Relaxed structures from a DFT study of an O vacancy in amorphous In-Zn oxide (In:Zn = 1:3)

They can include metastable forms and reference structures, such as a clean host or a free molecule. Learned potentials proposed many of the starting structures, and made any amorphous part.

A periodic cell (In18O80Zn54, charge +2), relaxed in r2SCAN:
152
Lattice="12.3486 0 0 0 12.3486 0 0 0 12.3486" pbc="T T T"
Zn 3.194 9.236 0.005
In 12.342 11.549 0.009
Zn 2.653 0.638 0.095
O 7.351 10.863 0.135
In 5.872 1.843 0.189
O 3.521 5.156 0.2
O 6.059 6.808 0.205
In 11.666 2.218 0.346
In 7.083 8.695 0.343
O 7.945 1.34 0.413
O 1.018 7.504 0.484
O 4.536 0.136 0.623
O 11.408 9.852 0.561
O 2.999 2.557 0.724
O 0.824 0.856 1.02
O 9.013 8.01 1.005
Zn 12.321 5.973 1.242
Zn 4.493 6.425 1.297
O 0.304 4.04 1.37
O 8.161 4.911 1.603
O 3.396 8.085 1.612
Zn 4.128 3.874 1.665
Zn 10.022 4.06 1.69
Zn 9.935 9.678 1.704
Zn 9.031 1.095 2.045
O 5.816 2.924 2.005
Zn 7.146 11.095 2.118
O 10.602 2.209 2.237
Zn 1.471 8.339 2.172
Zn 8.964 6.598 2.335
O 9.077 11.478 2.264
In 1.592 2.585 2.384
Zn 3.941 12.002 2.433
O 6.66 9.119 2.473
Zn 7.445 3.73 2.923
O 10.347 5.289 3.148
O 0.215 6.909 3.105
In 4.725 8.5 3.171
O 5.876 12.053 3.15
O 2.534 0.78 3.31
O 4.902 6.209 3.284
O 0.866 9.721 3.349
Zn 6.231 1.524 3.372
O 3.195 3.708 3.371
O 3.807 10.385 3.483
O 8.123 1.932 3.578
O 9.953 9.348 3.663
Zn 1.096 11.735 3.894
Zn 11.295 1.822 4.031
Zn 8.004 8.92 3.999
Zn 10.027 11.309 4.013
In 12.24 5.088 4.149
O 8.234 6.983 4.142
O 0.48 3.042 4.22
Zn 3.579 2.084 4.432
Zn 6.466 6.165 4.412
In 11.723 8.427 4.383
O 11.652 12.276 4.418
Zn 3.574 5.264 4.552
Zn 5.263 10.994 4.682
O 7.489 4.467 4.77
Zn 9.284 5.297 4.849
Zn 2.407 9.478 4.766
O 5.411 2.066 5.014
O 3.836 8.155 5.056
O 1.715 5.313 5.316
O 6.733 9.784 5.28
Zn 8.648 1.354 5.363
O 1.807 11.161 5.652
O 9.141 11.789 5.717
O 10.458 1.974 5.815
Zn 1.531 3.41 5.916
O 10.883 4.889 5.914
O 0.875 8.511 5.863
O 10.362 7.755 6.034
O 2.853 2.059 6.241
O 6.391 6.92 6.245
Zn 5.349 8.629 6.168
In 6.41 3.511 6.273
O 4.53 4.558 6.313
O 4.639 11.548 6.442
Zn 5.648 0.789 6.463
Zn 1.589 6.864 6.498
Zn 2.814 0.124 6.565
Zn 10.932 0.113 6.558
Zn 8.253 7.505 6.567
Zn 7.776 10.802 6.653
O 7.429 1.68 6.829
Zn 10.301 9.351 7.041
Zn 0.865 10.178 6.991
In 11.238 3.207 7.295
Zn 10.747 6.255 7.411
O 11.411 10.768 7.529
In 5.008 6.16 7.638
O 8.48 9.212 7.628
Zn 3.739 3.107 7.659
O 0.962 3.394 7.85
O 2.955 6.513 7.891
O 8.802 6.309 8.013
O 0.234 6.445 8.023
O 4.902 8.716 8.044
O 5.077 1.694 8.138
Zn 5.142 10.621 8.172
O 11.292 1.299 8.333
O 6.648 4.166 8.264
O 2.173 0.122 8.372
O 6.95 11.418 8.386
O 1.608 9.367 8.643
Zn 1.732 5.125 8.678
Zn 3.196 8.233 8.823
In 7.06 1.166 8.912
O 10.621 4.421 8.887
Zn 0.21 8.02 8.992
In 8.548 4.422 9.063
In 0.852 1.478 9.262
O 3.598 3.979 9.419
Zn 7.609 7.055 9.445
Zn 8.17 10.047 9.415
Zn 4.023 0.846 9.489
O 5.747 6.344 9.591
Zn 11.096 10.674 9.552
O 8.662 2.275 9.706
O 4.189 11.181 9.784
Zn 10.196 0.947 9.901
Zn 5.462 4.307 9.935
In 2.092 10.966 9.898
O 9.342 11.476 10.025
O 11.29 8.81 10.094
O 0.191 11.817 10.259
O 2.612 1.456 10.634
O 1.28 5.245 10.601
O 5.908 0.83 10.668
O 8.001 8.523 10.655
In 11.547 4.689 10.761
O 8.402 5.671 10.773
O 3.126 7.943 10.775
O 0.27 2.797 10.861
Zn 5.03 7.515 10.931
In 2.439 3.537 11.271
O 6.48 3.6 11.448
Zn 9.424 7.229 11.502
In 5.484 11.271 11.467
Zn 8.482 2.819 11.611
Zn 2.254 6.5 11.723
O 10.605 0.552 11.895
Zn 11.908 8.303 11.856
O 5.163 9.293 11.909
O 11.114 6.384 11.957
Zn 8.849 11.984 11.955
O 10.164 3.635 12.095
O 2.136 10.859 12.052
Zn 7.182 5.249 12.288

A periodic cell (In18O80Zn54, charge +2), relaxed in HSE06:
152
Lattice="12.3486 0 0 0 12.3486 0 0 0 12.3486" pbc="T T T"
Zn 2.641 0.654 0.091
O 7.338 10.861 0.126
In 5.902 1.829 0.186
O 3.533 5.156 0.213
O 6.065 6.814 0.204
In 11.664 2.203 0.341
In 7.08 8.701 0.334
O 7.956 1.332 0.414
O 1.014 7.485 0.492
O 4.531 0.156 0.612
O 11.415 9.863 0.565
O 2.95 2.574 0.719
O 0.81 0.843 1.01
O 8.997 8.008 1.008
Zn 12.314 5.967 1.248
Zn 4.495 6.437 1.301
O 0.281 4.029 1.373
O 8.169 4.892 1.6
O 3.398 8.098 1.61
Zn 4.121 3.848 1.656
Zn 10.039 4.044 1.692
Zn 9.941 9.673 1.708
O 5.811 2.902 1.994
Zn 9.036 1.086 2.051
Zn 7.139 11.091 2.11
O 10.608 2.194 2.234
Zn 1.47 8.324 2.175
Zn 8.947 6.582 2.335
O 9.068 11.468 2.271
In 1.579 2.598 2.381
Zn 3.942 12.021 2.434
O 6.649 9.117 2.464
Zn 7.436 3.723 2.921
O 10.351 5.283 3.147
O 0.203 6.898 3.124
O 5.875 12.06 3.143
In 4.719 8.518 3.159
O 2.525 0.798 3.297
O 4.902 6.224 3.288
Zn 6.244 1.522 3.389
O 3.183 3.713 3.36
O 0.87 9.706 3.355
O 3.812 10.395 3.47
O 8.13 1.933 3.584
O 9.969 9.345 3.668
Zn 1.091 11.734 3.899
Zn 11.299 1.827 4.038
Zn 8.004 8.916 3.986
Zn 10.025 11.305 4.017
O 8.227 6.983 4.14
O 0.476 3.056 4.212
In 12.23 5.088 4.162
Zn 3.57 2.099 4.427
Zn 6.461 6.172 4.429
In 11.734 8.425 4.383
O 11.648 12.28 4.416
Zn 3.565 5.266 4.534
Zn 5.263 10.994 4.674
O 7.481 4.468 4.771
Zn 9.283 5.295 4.838
Zn 2.411 9.49 4.766
O 5.406 2.089 5.011
O 3.858 8.185 5.04
O 1.71 5.317 5.31
O 6.737 9.79 5.273
Zn 8.655 1.363 5.382
O 1.807 11.168 5.653
O 9.145 11.794 5.721
O 10.466 1.983 5.829
Zn 1.527 3.414 5.912
O 10.881 4.879 5.916
O 0.875 8.511 5.862
O 10.373 7.757 6.026
O 2.855 2.067 6.239
Zn 5.357 8.636 6.172
In 6.415 3.52 6.274
O 4.545 4.564 6.324
O 6.385 6.921 6.264
O 4.647 11.565 6.433
Zn 5.62 0.824 6.469
Zn 1.577 6.859 6.502
Zn 2.809 0.128 6.577
Zn 10.938 0.111 6.553
Zn 8.246 7.505 6.597
Zn 7.773 10.806 6.651
O 7.414 1.69 6.827
Zn 10.294 9.354 7.026
Zn 0.869 10.173 6.987
In 11.241 3.205 7.309
Zn 10.753 6.257 7.394
O 11.416 10.758 7.522
In 4.994 6.167 7.635
O 8.482 9.219 7.625
Zn 3.746 3.114 7.659
O 0.953 3.397 7.841
O 2.954 6.52 7.89
O 8.813 6.3 8.021
O 0.23 6.453 8.031
O 4.905 8.739 8.041
O 5.077 1.704 8.157
Zn 5.141 10.645 8.174
O 11.305 1.301 8.337
O 6.675 4.149 8.263
O 2.171 0.139 8.383
O 6.955 11.432 8.384
O 1.629 9.383 8.647
Zn 1.721 5.13 8.685
Zn 3.21 8.24 8.825
In 7.052 1.17 8.906
O 10.618 4.396 8.904
Zn 0.243 8.031 8.998
In 8.556 4.418 9.065
In 0.848 1.479 9.271
O 3.597 3.977 9.428
Zn 8.176 10.044 9.414
Zn 4.027 0.851 9.508
Zn 7.607 7.037 9.454
Zn 11.113 10.667 9.548
O 5.743 6.338 9.57
O 8.652 2.262 9.698
O 4.186 11.193 9.792
Zn 10.193 0.94 9.892
Zn 5.473 4.296 9.921
In 2.094 10.983 9.893
O 9.355 11.462 10.024
O 11.321 8.811 10.099
O 0.197 11.822 10.259
O 2.607 1.471 10.632
O 1.273 5.231 10.611
O 5.925 0.819 10.673
O 7.995 8.512 10.654
In 11.546 4.674 10.77
O 8.392 5.652 10.771
O 3.137 7.918 10.774
O 0.266 2.792 10.863
Zn 5.039 7.502 10.932
In 2.434 3.538 11.264
O 6.477 3.588 11.452
Zn 9.409 7.203 11.518
In 5.469 11.277 11.476
Zn 8.491 2.804 11.603
Zn 2.256 6.487 11.732
O 10.609 0.547 11.89
Zn 11.904 8.301 11.87
O 5.171 9.3 11.895
Zn 8.846 11.978 11.941
O 11.11 6.372 11.951
O 2.132 10.85 12.031
O 10.172 3.62 12.091
Zn 7.172 5.238 12.294
Zn 3.2 9.228 12.331
In 12.343 11.547 12.345

A periodic cell (In18O80Zn54, charge +2), relaxed in r2SCAN:
152
Lattice="12.3486 0 0 0 12.3486 0 0 0 12.3486" pbc="T T T"
Zn 2.678 0.658 0.039
O 7.345 10.909 0.1
In 0.025 11.47 0.128
O 10.575 0.253 0.189
In 5.774 1.889 0.224
O 3.524 5.2 0.235
O 6.075 6.849 0.175
In 11.569 2.111 0.322
In 7.107 8.728 0.345
O 7.891 1.37 0.396
O 1.037 7.427 0.453
O 4.5 0.077 0.622
O 3.29 2.534 0.694
O 11.568 9.714 0.777
O 0.906 0.936 0.93
O 9.026 8.003 1.063
O 0.386 3.939 1.154
Zn 0.018 5.877 1.165
Zn 4.501 6.523 1.247
O 8.165 4.987 1.628
O 3.367 8.132 1.617
Zn 9.998 4.079 1.692
Zn 9.942 9.707 1.74
Zn 4.186 3.971 1.762
Zn 9.099 1.029 1.979
O 5.839 2.963 2.038
Zn 1.384 8.396 2.11
Zn 7.067 11.159 2.076
O 10.601 2.251 2.256
In 1.613 2.575 2.308
O 6.596 9.185 2.444
O 8.981 11.43 2.378
Zn 3.88 11.984 2.433
Zn 9.012 6.599 2.489
Zn 7.481 3.705 2.872
O 0.158 6.932 3.039
O 5.798 12.073 3.148
O 10.338 5.181 3.242
O 4.898 6.174 3.242
In 4.699 8.52 3.178
O 2.47 0.776 3.314
Zn 6.233 1.524 3.371
O 3.15 3.704 3.37
O 0.855 9.755 3.379
O 8.125 1.881 3.531
O 3.771 10.399 3.532
O 9.968 9.395 3.718
Zn 11.261 1.913 4.048
Zn 7.961 9.066 3.953
Zn 1.044 11.752 3.971
O 8.154 7.153 4.148
Zn 9.97 11.338 4.077
O 0.489 3.088 4.184
In 12.3 5.167 4.157
Zn 6.496 6.154 4.343
Zn 3.538 2.07 4.427
In 11.72 8.446 4.4
Zn 3.596 5.284 4.545
O 11.584 0.034 4.572
O 7.542 4.455 4.743
Zn 5.241 11.017 4.706
Zn 2.413 9.479 4.787
Zn 9.505 4.378 4.876
O 5.373 2.069 4.995
O 3.882 8.163 5.074
O 1.764 5.342 5.325
O 6.749 9.878 5.32
Zn 8.604 1.313 5.363
O 10.101 2.566 5.55
O 1.74 11.152 5.708
O 0.92 8.469 5.846
O 9.158 11.819 5.833
Zn 1.552 3.438 5.888
O 11.104 4.978 5.95
O 10.417 7.786 6.047
O 2.83 2.059 6.25
In 6.403 3.513 6.216
O 6.402 6.889 6.202
Zn 8.414 7.198 6.165
Zn 5.433 8.624 6.176
O 4.524 4.552 6.287
Zn 5.594 0.81 6.468
O 4.595 11.567 6.467
Zn 2.775 0.123 6.587
Zn 1.625 6.856 6.554
Zn 11 12.262 6.557
O 7.37 1.67 6.821
Zn 7.782 10.771 6.768
Zn 0.845 10.079 7.017
In 11.271 3.246 7.211
Zn 10.18 9.233 7.229
Zn 10.819 6.285 7.416
Zn 3.752 3.153 7.645
In 5.047 6.152 7.613
O 11.4 10.62 7.614
O 8.395 9.198 7.843
O 0.986 3.398 7.864
O 8.842 6.361 7.884
O 2.986 6.482 7.926
O 11.31 1.254 7.964
O 4.896 8.761 8.032
O 5.018 1.712 8.144
O 0.279 6.489 8.128
O 6.643 4.203 8.196
Zn 5.113 10.657 8.196
O 2.146 0.132 8.405
O 6.919 11.474 8.485
Zn 1.725 5.118 8.72
O 1.615 9.345 8.686
O 10.603 4.448 8.806
Zn 3.218 8.225 8.821
In 6.995 1.243 8.928
In 8.528 4.549 8.995
Zn 0.169 8.066 9.084
In 0.806 1.501 9.188
Zn 7.741 7.352 9.221
O 3.721 4.067 9.416
Zn 3.938 0.882 9.496
O 5.896 6.447 9.508
Zn 8.201 10.231 9.54
Zn 11.079 10.755 9.621
Zn 10.235 1.243 9.679
O 8.603 2.387 9.662
O 4.131 11.229 9.799
Zn 5.587 4.428 9.918
In 2.031 10.969 9.919
O 9.408 11.764 10.005
O 11.264 8.882 10.181
O 0.157 11.865 10.347
O 11.773 2.375 10.521
O 2.478 1.606 10.611
O 5.803 0.917 10.681
In 11.439 4.567 10.742
O 1.236 4.947 10.654
O 8.422 5.742 10.718
O 8.068 8.616 10.691
O 3.157 7.852 10.765
Zn 5.11 7.55 10.855
In 2.772 3.602 11.297
In 5.48 11.303 11.438
O 6.46 3.67 11.482
Zn 9.415 7.231 11.541
Zn 8.386 2.865 11.592
Zn 2.202 6.43 11.642
O 5.18 9.307 11.842
O 11.123 6.321 11.912
Zn 11.878 8.254 11.906
Zn 8.832 12.069 11.916
O 10.083 3.616 12.15
O 2.127 10.822 12.059
Zn 7.247 5.323 12.278
Zn 3.224 9.203 12.307

A periodic cell (In18O80Zn54, charge +2), relaxed in HSE06:
152
Lattice="12.3486 0 0 0 12.3486 0 0 0 12.3486" pbc="T T T"
Zn 2.647 0.688 0.042
O 10.572 0.245 0.143
O 7.327 10.901 0.091
In 0.018 11.469 0.107
In 5.853 1.854 0.206
O 3.558 5.188 0.229
O 6.079 6.852 0.185
In 11.556 2.091 0.324
In 7.102 8.731 0.332
O 7.924 1.355 0.38
O 1.028 7.411 0.468
O 4.495 0.13 0.596
O 3.141 2.562 0.716
O 11.56 9.727 0.759
O 0.87 0.911 0.941
O 9.003 7.993 1.071
O 0.322 3.942 1.191
Zn 12.341 5.882 1.179
Zn 4.513 6.507 1.279
O 8.171 4.968 1.635
O 3.37 8.122 1.617
Zn 4.165 3.913 1.74
Zn 10.013 4.058 1.703
Zn 9.95 9.688 1.745
Zn 9.095 1.015 1.98
O 5.826 2.927 2.005
Zn 1.391 8.37 2.127
Zn 7.069 11.146 2.074
O 10.598 2.225 2.253
In 1.58 2.593 2.311
O 6.59 9.178 2.429
O 8.982 11.419 2.376
Zn 3.881 12.018 2.422
Zn 8.983 6.583 2.522
Zn 7.452 3.704 2.875
O 0.144 6.922 3.067
O 5.796 12.082 3.127
In 4.697 8.541 3.163
O 2.464 0.8 3.3
O 10.336 5.169 3.253
O 4.915 6.2 3.264
Zn 6.239 1.522 3.386
O 3.14 3.719 3.363
O 0.853 9.742 3.381
O 8.123 1.889 3.526
O 3.767 10.413 3.491
O 9.987 9.394 3.723
Zn 7.957 9.061 3.94
Zn 1.048 11.759 3.963
Zn 11.259 1.923 4.053
Zn 9.985 11.337 4.069
O 0.483 3.101 4.187
In 12.287 5.165 4.174
O 8.159 7.166 4.191
Zn 3.527 2.092 4.42
Zn 6.505 6.173 4.392
In 11.731 8.445 4.406
Zn 3.595 5.286 4.532
O 11.592 0.043 4.561
O 7.53 4.45 4.749
Zn 5.221 11.023 4.684
Zn 2.416 9.497 4.774
Zn 9.499 4.386 4.887
O 5.368 2.096 4.989
O 3.901 8.211 5.054
O 1.761 5.349 5.32
O 6.734 9.892 5.292
Zn 8.607 1.335 5.366
O 10.11 2.574 5.566
O 1.751 11.169 5.697
O 0.927 8.479 5.847
O 9.173 11.842 5.813
Zn 1.552 3.449 5.89
O 11.107 4.97 5.965
O 10.442 7.791 6.05
O 2.836 2.074 6.249
In 6.406 3.523 6.226
O 6.39 6.905 6.242
Zn 5.431 8.642 6.182
O 4.541 4.563 6.306
Zn 8.386 7.308 6.262
Zn 5.566 0.845 6.467
O 4.599 11.586 6.452
Zn 11.012 12.284 6.546
Zn 2.773 0.135 6.595
Zn 1.612 6.856 6.556
Zn 7.781 10.798 6.719
O 7.358 1.677 6.814
Zn 0.874 10.09 7.011
In 11.272 3.253 7.227
Zn 10.222 9.279 7.178
Zn 10.813 6.296 7.408
Zn 3.764 3.158 7.648
In 5.028 6.165 7.621
O 11.434 10.645 7.599
O 8.422 9.21 7.73
O 0.98 3.4 7.863
O 8.847 6.358 7.925
O 2.981 6.488 7.929
O 11.324 1.268 7.968
O 4.892 8.777 8.036
O 0.273 6.495 8.131
O 5.031 1.72 8.162
O 6.677 4.188 8.202
Zn 5.11 10.675 8.189
O 2.146 0.148 8.412
O 6.929 11.468 8.451
Zn 1.703 5.128 8.727
O 1.64 9.37 8.688
O 10.608 4.424 8.832
Zn 3.226 8.229 8.831
In 7.008 1.218 8.91
In 8.549 4.524 8.995
Zn 0.211 8.08 9.078
In 0.81 1.509 9.192
Zn 7.715 7.24 9.313
O 3.722 4.056 9.428
Zn 3.953 0.888 9.51
O 5.855 6.419 9.517
Zn 8.207 10.18 9.469
O 8.611 2.355 9.648
Zn 11.1 10.746 9.611
Zn 10.25 1.214 9.679
O 4.133 11.241 9.803
Zn 5.597 4.396 9.906
In 2.038 10.989 9.918
O 9.409 11.721 9.98
O 11.303 8.884 10.175
O 0.168 11.869 10.341
O 11.793 2.37 10.534
O 2.488 1.618 10.605
O 5.846 0.888 10.673
O 1.235 4.942 10.668
O 8.398 5.713 10.723
O 8.061 8.599 10.675
In 11.45 4.551 10.759
O 3.149 7.839 10.773
Zn 5.091 7.525 10.883
In 2.766 3.607 11.29
In 5.458 11.3 11.449
O 6.472 3.645 11.481
Zn 8.411 2.851 11.571
Zn 9.401 7.193 11.574
Zn 2.212 6.419 11.677
O 5.177 9.31 11.842
O 11.12 6.313 11.902
Zn 11.883 8.254 11.908
Zn 8.831 12.036 11.888
O 2.124 10.818 12.043
O 10.094 3.607 12.147
Zn 7.224 5.302 12.299
Zn 3.219 9.194 12.304

A periodic cell (In18O80Zn54, charge +2), relaxed in r2SCAN:
152
Lattice="12.3486 0 0 0 12.3486 0 0 0 12.3486" pbc="T T T"
O 3.464 5.147 0.199
O 7.3 10.863 0.155
In 12.345 11.576 0.174
In 5.811 1.746 0.298
O 6.051 6.814 0.266
In 7.098 8.696 0.29
In 11.621 2.227 0.429
O 7.919 1.362 0.528
O 1.105 7.571 0.468
O 3.118 2.518 0.589
O 4.494 12.314 0.574
O 11.564 9.809 0.777
O 0.908 0.975 0.981
O 9.015 7.99 0.973
Zn 0.036 6.074 1.232
Zn 4.43 6.406 1.261
O 3.511 8.146 1.534
Zn 4.191 3.838 1.59
Zn 9.977 4.149 1.701
O 0.378 4.184 1.705
O 8.112 4.879 1.657
Zn 9.907 9.658 1.665
Zn 1.586 8.515 2.12
Zn 7.046 11.089 2.128
Zn 9.053 1.044 2.156
O 5.766 2.729 2.156
O 10.519 2.321 2.279
Zn 8.887 6.621 2.333
O 8.975 11.404 2.33
Zn 3.695 11.774 2.295
In 1.732 2.535 2.359
O 6.728 9.115 2.447
O 2.252 10.28 2.842
Zn 7.405 3.564 2.904
In 4.857 8.471 3.033
O 10.414 5.45 3.104
O 0.356 7.067 3.051
O 5.549 11.817 3.182
O 2.747 0.836 3.318
O 3.302 3.687 3.328
O 11.767 12.185 3.34
O 4.81 6.336 3.388
Zn 6.228 1.26 3.495
O 10.053 9.228 3.592
O 8.088 1.757 3.749
Zn 1.231 11.88 3.693
Zn 11.408 1.651 3.927
In 0.008 4.921 3.891
Zn 10.249 11.22 3.935
Zn 8.102 8.962 4.015
O 8.234 7.023 4.141
O 0.581 2.876 4.215
Zn 6.477 6.201 4.391
Zn 3.757 2.144 4.483
In 11.497 8.015 4.466
O 7.464 4.516 4.605
Zn 3.572 5.162 4.586
Zn 9.299 5.236 4.806
O 4.202 9.183 4.822
Zn 2.305 9.585 4.757
Zn 5.24 10.934 4.857
O 5.61 2.043 5.167
O 1.682 5.267 5.242
O 6.877 9.863 5.273
O 1.685 11.279 5.529
Zn 8.697 1.591 5.641
O 0.889 8.537 5.597
O 10.681 1.581 5.733
O 10.949 4.86 5.781
O 9.726 11.184 5.771
Zn 1.464 3.329 5.953
O 10.286 7.726 6.147
O 4.595 4.557 6.239
O 6.352 6.934 6.247
Zn 5.54 8.698 6.237
O 2.948 2.1 6.272
In 6.593 3.632 6.28
Zn 1.463 6.848 6.408
Zn 2.755 0.179 6.578
Zn 5.685 0.723 6.559
Zn 7.923 10.913 6.557
O 4.54 11.546 6.554
Zn 8.211 7.556 6.69
Zn 10.837 0.014 6.948
O 7.613 0.441 6.945
O 8.646 3.195 6.896
Zn 10.219 9.517 6.858
Zn 0.874 10.467 7.071
In 10.956 3.155 7.157
Zn 10.682 6.142 7.434
Zn 3.93 3.127 7.638
O 8.403 9.321 7.645
In 5 6.107 7.686
O 0.794 3.363 7.806
O 2.895 6.451 7.779
O 11.434 10.655 7.787
O 0.179 6.548 7.941
O 8.738 6.273 8.028
O 4.776 8.661 7.98
O 1.636 12.302 8.133
O 5.297 1.701 8.181
O 6.447 4.315 8.269
Zn 4.986 10.553 8.265
O 11.095 1.352 8.434
Zn 1.572 5.121 8.569
O 1.558 9.375 8.6
O 10.614 4.449 8.838
Zn 3.067 8.158 8.77
In 8.498 4.238 8.854
Zn 0.064 8.135 8.92
In 7.193 0.832 9.059
In 0.728 1.54 9.191
O 6.609 11.114 9.246
O 3.639 3.918 9.412
Zn 7.594 6.872 9.521
Zn 8.159 9.924 9.499
Zn 4.161 1.009 9.574
O 5.691 6.346 9.66
Zn 10.995 10.663 9.726
O 3.963 11.336 9.737
O 8.572 2.22 9.834
In 1.921 11.044 9.865
Zn 5.47 4.281 10.042
Zn 10.183 0.973 10.101
O 9.235 11.531 10.081
O 11.227 8.789 10.202
O 0.059 11.875 10.399
O 2.523 1.422 10.455
O 1.253 5.22 10.524
O 5.83 0.935 10.736
In 11.479 4.664 10.726
O 3.094 7.941 10.726
O 8.051 8.376 10.688
O 8.421 5.488 10.761
O 0.234 2.8 10.93
Zn 5.002 7.539 10.934
In 2.429 3.514 11.179
In 5.546 11.234 11.235
Zn 9.452 7.124 11.494
O 6.368 3.602 11.628
Zn 2.216 6.491 11.635
Zn 8.384 2.892 11.688
O 5.171 9.294 11.816
Zn 11.941 8.331 11.903
O 11.168 6.357 11.975
O 2.075 10.879 12.03
O 10.562 0.517 12.08
O 10.16 3.631 12.134
Zn 8.781 12.013 12.059
Zn 3.195 9.296 12.245
Zn 2.689 0.601 12.296
Zn 7.177 5.267 12.309

A periodic cell (In18O80Zn54, charge +2), relaxed in HSE06:
152
Lattice="12.3486 0 0 0 12.3486 0 0 0 12.3486" pbc="T T T"
In 0.005 11.565 0.143
O 3.484 5.146 0.205
O 7.293 10.858 0.15
In 5.852 1.734 0.295
O 6.056 6.821 0.263
In 7.097 8.698 0.286
In 11.606 2.189 0.408
O 7.937 1.354 0.516
O 1.103 7.562 0.47
O 3.035 2.54 0.595
O 4.491 12.344 0.568
O 11.558 9.821 0.758
O 0.88 0.955 0.987
O 9.001 7.983 0.979
Zn 0.024 6.085 1.242
Zn 4.43 6.42 1.258
O 3.516 8.157 1.536
Zn 4.17 3.808 1.578
O 8.126 4.856 1.648
Zn 10 4.13 1.703
O 0.375 4.208 1.743
Zn 9.92 9.642 1.672
O 5.759 2.714 2.137
Zn 1.585 8.514 2.117
Zn 7.046 11.077 2.123
Zn 9.056 1.036 2.156
O 10.533 2.301 2.264
Zn 8.882 6.6 2.335
O 8.973 11.395 2.331
Zn 3.707 11.809 2.301
In 1.704 2.547 2.363
O 6.713 9.11 2.44
O 2.25 10.277 2.847
Zn 7.394 3.563 2.901
In 4.855 8.469 3.028
O 10.415 5.433 3.11
O 0.334 7.077 3.066
O 5.556 11.823 3.185
O 2.734 0.854 3.309
O 3.292 3.689 3.321
O 4.818 6.351 3.389
O 11.768 12.187 3.405
Zn 6.23 1.267 3.503
O 10.065 9.224 3.599
O 8.089 1.759 3.744
Zn 1.238 11.873 3.696
Zn 11.408 1.658 3.939
In 0.009 4.926 3.889
Zn 10.242 11.213 3.938
Zn 8.101 8.954 4.006
O 8.231 7.021 4.136
O 0.574 2.886 4.215
Zn 6.478 6.206 4.41
Zn 3.744 2.16 4.482
In 11.504 8.027 4.482
O 7.458 4.516 4.603
Zn 3.567 5.164 4.573
Zn 9.301 5.229 4.803
O 4.211 9.179 4.807
Zn 2.313 9.593 4.76
Zn 5.252 10.921 4.854
O 5.608 2.062 5.166
O 1.677 5.274 5.231
O 6.882 9.856 5.275
O 1.702 11.28 5.538
Zn 8.695 1.599 5.646
O 0.897 8.534 5.59
O 10.672 1.601 5.747
O 10.947 4.853 5.791
O 9.713 11.199 5.777
Zn 1.458 3.335 5.953
O 10.294 7.738 6.147
O 4.603 4.566 6.238
Zn 5.534 8.694 6.236
O 2.947 2.111 6.271
In 6.593 3.647 6.274
O 6.349 6.935 6.266
Zn 1.466 6.845 6.408
O 4.556 11.561 6.544
Zn 2.761 0.187 6.58
Zn 5.677 0.749 6.562
Zn 7.918 10.922 6.554
Zn 8.211 7.563 6.719
Zn 10.844 0.019 6.941
O 8.633 3.209 6.89
Zn 10.204 9.533 6.856
O 7.599 0.451 6.952
Zn 0.891 10.473 7.076
In 10.956 3.158 7.168
Zn 10.688 6.141 7.424
Zn 3.938 3.135 7.638
O 8.398 9.329 7.65
In 4.999 6.101 7.684
O 0.785 3.361 7.806
O 2.905 6.452 7.78
O 11.447 10.655 7.769
O 0.182 6.551 7.941
O 8.744 6.266 8.034
O 4.78 8.689 7.979
O 1.651 12.32 8.145
O 5.284 1.701 8.194
O 6.45 4.308 8.263
Zn 4.987 10.576 8.268
O 11.106 1.354 8.433
Zn 1.558 5.13 8.576
O 1.584 9.389 8.607
In 8.498 4.236 8.839
Zn 3.088 8.161 8.773
O 10.607 4.433 8.852
Zn 0.097 8.145 8.914
In 7.164 0.845 9.052
In 0.725 1.542 9.192
O 6.611 11.134 9.258
O 3.638 3.903 9.426
Zn 7.595 6.856 9.532
Zn 8.151 9.924 9.506
Zn 4.156 1.011 9.596
O 5.688 6.345 9.643
Zn 11.017 10.651 9.712
O 3.966 11.343 9.75
O 8.557 2.208 9.816
In 1.931 11.058 9.86
Zn 5.471 4.279 10.039
Zn 10.165 0.954 10.075
O 9.257 11.502 10.083
O 11.258 8.786 10.194
O 0.073 11.872 10.387
O 2.511 1.432 10.457
O 1.245 5.207 10.533
O 5.833 0.932 10.743
In 11.475 4.651 10.732
O 3.106 7.921 10.728
O 8.043 8.365 10.692
O 8.412 5.467 10.761
O 0.227 2.794 10.93
Zn 5.012 7.535 10.935
In 2.413 3.512 11.172
In 5.544 11.239 11.238
Zn 9.436 7.1 11.509
O 6.371 3.592 11.628
Zn 2.221 6.479 11.643
Zn 8.395 2.889 11.669
O 5.181 9.303 11.806
Zn 11.94 8.327 11.904
O 11.163 6.345 11.97
O 2.076 10.874 12.013
Zn 8.783 11.997 12.042
O 10.568 0.497 12.059
O 10.174 3.615 12.13
Zn 3.203 9.289 12.227
Zn 2.675 0.619 12.299
Zn 7.167 5.258 12.316
